Relaxed structures: Ge/Si0.5Ge0.375Sn0.125 on Si0.1875Ge0.8125(001)

Each layer is strained to the substrate's lattice, and an alloy is one quasirandom cell.

Bulk Si0.5Ge0.375Sn0.125, strained in its (001) plane (12 Ge, 16 Si and 4 Sn atoms), relaxed in r2SCAN+rVV10:
32
Lattice="7.9323 0 0 0 7.9323 0 0 0 11.3396" pbc="T T T"
Ge 7.834 0.027 0.551
Ge 0.002 3.94 0.609
Ge 4.068 0.111 0.727
Si 3.945 3.868 0.778
Si 6.006 0.152 2.069
Ge 5.961 3.819 2.062
Ge 1.951 3.946 2.146
Sn 1.931 7.926 2.159
Sn 6.053 5.977 3.467
Si 6.007 1.96 3.574
Si 1.853 5.841 3.6
Ge 1.947 2.061 3.698
Ge 4.03 1.99 5.027
Si 7.889 1.993 5.018
Si 0.069 5.93 5.087
Sn 3.883 5.945 5.087
Si 0.013 0.026 6.376
Si 7.898 3.937 6.373
Si 3.965 0.102 6.524
Si 4.009 3.867 6.515
Si 5.992 0.007 7.778
Si 1.95 0.051 7.773
Ge 1.947 3.916 7.768
Si 5.995 3.966 7.774
Si 6.057 5.937 9.07
Ge 1.879 5.98 9.119
Ge 1.939 1.956 9.217
Ge 5.992 2.007 9.173
Si 7.881 5.944 10.546
Ge 3.964 2.024 10.598
Si 7.927 1.992 10.566
Sn 4.015 5.923 10.602

A superlattice of the two layers (67 Ge, 22 Si and 7 Sn atoms), relaxed in r2SCAN:
96
Lattice="7.9323 0 0 0 7.9323 0 0 0 34.0534" pbc="T T T"
Ge 0.024 0.006 0.671
Ge 7.921 3.941 0.722
Ge 3.956 0.107 0.797
Ge 3.99 3.849 0.83
Ge 5.983 0.007 2.139
Ge 1.959 0.045 2.174
Ge 1.964 3.909 2.172
Ge 5.981 3.946 2.199
Ge 1.984 5.943 3.539
Ge 1.951 1.978 3.639
Ge 5.986 1.963 3.601
Ge 5.957 5.957 3.569
Ge 3.977 1.974 4.993
Ge 0.011 5.949 4.984
Ge 3.963 5.95 4.975
Ge 7.924 1.975 5.057
Ge 3.97 3.966 6.404
Ge 7.93 3.979 6.428
Ge 0.001 7.912 6.432
Ge 3.967 7.924 6.409
Ge 1.987 3.97 7.832
Ge 5.945 3.973 7.837
Ge 1.988 7.927 7.831
Ge 5.945 7.924 7.836
Ge 1.98 1.979 9.244
Ge 1.983 5.953 9.249
Ge 5.948 1.982 9.251
Ge 5.945 5.951 9.255
Ge 0.002 1.98 10.673
Ge 3.958 1.982 10.664
Ge 3.962 5.955 10.658
Ge 7.93 5.959 10.666
Ge 0.006 3.975 12.076
Ge 3.952 3.977 12.064
Ge 3.965 7.927 12.081
Ge 7.924 7.93 12.105
Ge 5.93 0.002 13.522
Ge 1.987 3.991 13.501
Ge 5.938 3.973 13.46
Ge 1.992 7.918 13.507
Ge 1.998 1.99 14.88
Ge 5.923 2.021 14.898
Ge 5.935 5.92 14.91
Ge 1.99 5.953 14.966
Ge 0.006 2.011 16.25
Ge 3.946 2.035 16.339
Ge 7.9 5.938 16.347
Ge 3.991 5.913 16.388
Ge 4.052 0.031 17.724
Ge 7.842 0.059 17.664
Ge 0.009 3.923 17.741
Si 3.941 3.951 17.792
Si 5.972 0.151 19.108
Ge 5.932 3.831 19.117
Ge 1.979 3.96 19.214
Sn 1.955 7.924 19.225
Sn 6.053 5.986 20.517
Si 5.971 1.961 20.61
Ge 1.975 2.066 20.747
Si 1.857 5.846 20.664
Si 7.885 1.995 22.029
Ge 4.032 1.991 22.091
Si 0.067 5.935 22.132
Sn 3.888 5.949 22.139
Si 0.011 0.035 23.402
Si 7.895 3.932 23.397
Si 3.967 0.102 23.57
Si 4.013 3.872 23.559
Si 5.996 0.009 24.805
Si 1.947 0.053 24.799
Ge 1.944 3.916 24.793
Si 5.999 3.964 24.804
Si 6.062 5.938 26.088
Ge 1.876 5.982 26.138
Ge 1.939 1.955 26.238
Ge 5.994 2.004 26.195
Ge 3.965 2.019 27.613
Si 7.928 1.99 27.58
Sn 4.018 5.925 27.615
Si 7.88 5.945 27.559
Ge 7.834 0.024 28.899
Ge 0.002 3.941 28.947
Ge 4.073 0.11 29.084
Si 3.948 3.866 29.12
Si 6.014 0.15 30.421
Ge 5.965 3.818 30.396
Ge 1.949 3.943 30.472
Sn 1.928 7.918 30.503
Sn 6.054 5.967 31.807
Si 6.017 1.967 31.911
Si 1.854 5.826 31.929
Ge 1.938 2.064 32.023
Ge 4.026 1.994 33.321
Si 7.896 1.999 33.358
Si 0.076 5.911 33.409
Sn 3.878 5.927 33.411
